Relaxed crystal structures

CsAgTiSe3 (Cmcm), relaxed in r2SCAN+rVV10:
{"group": "Cmcm", "cell": {"a": 3.823, "b": 15.992, "c": 10.313}, "sites": [["Cs", "4c", 0, 0.2501, 0.25], ["Ag", "4c", 0, 0.5477, 0.25], ["Ti", "4a", 0, 0, 0], ["Se", "4c", 0, 0.9399, 0.25], ["Se", "8f", 0, 0.3888, 0.5263]]}

CsLiTiSe3 (Cmcm), no spin, relaxed in r2SCAN+rVV10:
{"group": "Cmcm", "cell": {"a": 3.816, "b": 15.646, "c": 10.107}, "sites": [["Cs", "4c", 0, 0.2568, 0.25], ["Li", "4c", 0, 0.54, 0.25], ["Ti", "4a", 0, 0, 0], ["Se", "4c", 0, 0.9485, 0.25], ["Se", "8f", 0, 0.39, 0.5384]]}

CsPt2Se3 (R-3m), no spin, relaxed in r2SCAN+rVV10:
{"group": "R-3m", "cell": {"a": 7.398, "c": 21.187}, "sites": [["Cs", "6c", 0, 0, 0.1996], ["Pt", "3a", 0, 0, 0], ["Pt", "9e", 0.5, 0, 0], ["Se", "18h", 0.1709, 0.8291, 0.0591]]}

CsPbBiSe3 (P3m1), no spin, relaxed in r2SCAN+rVV10:
{"group": "P3m1", "cell": {"a": 4.303, "c": 12.062}, "sites": [["Cs", "1a", 0, 0, 0], ["Se", "1b", "1/3", "2/3", 0.2078], ["Pb", "1c", "2/3", "1/3", 0.3364], ["Se", "1a", 0, 0, 0.5151], ["Bi", "1b", "1/3", "2/3", 0.6511], ["Se", "1c", "2/3", "1/3", 0.785]]}

CsBiSnSe3 (P3m1), relaxed in r2SCAN+rVV10:
{"group": "P3m1", "cell": {"a": 4.267, "c": 11.973}, "sites": [["Cs", "1a", 0, 0, 0], ["Se", "1b", "1/3", "2/3", 0.2138], ["Sn", "1c", "2/3", "1/3", 0.3383], ["Se", "1a", 0, 0, 0.5092], ["Bi", "1b", "1/3", "2/3", 0.6476], ["Se", "1c", "2/3", "1/3", 0.7848]]}

CsLiTiSe3 (Cmc21), relaxed in r2SCAN+rVV10:
{"group": "Cmc2_1", "cell": {"a": 3.774, "b": 15.627, "c": 10.647}, "sites": [["Cs", "4a", 0, 0.2527, 0.25], ["Li", "4a", 0, 0.5397, 0.263], ["Ti", "4a", 0, 0.9867, 0.0401], ["Se", "4a", 0, 0.9421, 0.2521], ["Se", "4a", 0, 0.3996, 0.5475], ["Se", "4a", 0, 0.6153, 0.4645]]}

CsCuTiSe3 (Cmc21), relaxed in r2SCAN+rVV10:
{"group": "Cmc2_1", "cell": {"a": 3.75, "b": 15.787, "c": 10.273}, "sites": [["Cs", "4a", 0, 0.2509, 0.25], ["Cu", "4a", 0, 0.5362, 0.2489], ["Ti", "4a", 0, 0.9942, 0.0361], ["Se", "4a", 0, 0.9407, 0.254], ["Se", "4a", 0, 0.3921, 0.5475], ["Se", "4a", 0, 0.6076, 0.4542]]}

CsNiTaSe3 (Cmcm), no spin, relaxed in r2SCAN+rVV10:
{"group": "Cmcm", "cell": {"a": 3.638, "b": 16.294, "c": 9.722}, "sites": [["Cs", "4c", 0, 0.2533, 0.25], ["Ni", "4c", 0, 0.5284, 0.25], ["Ta", "4a", 0, 0, 0], ["Se", "4c", 0, 0.9384, 0.25], ["Se", "8f", 0, 0.3893, 0.5541]]}
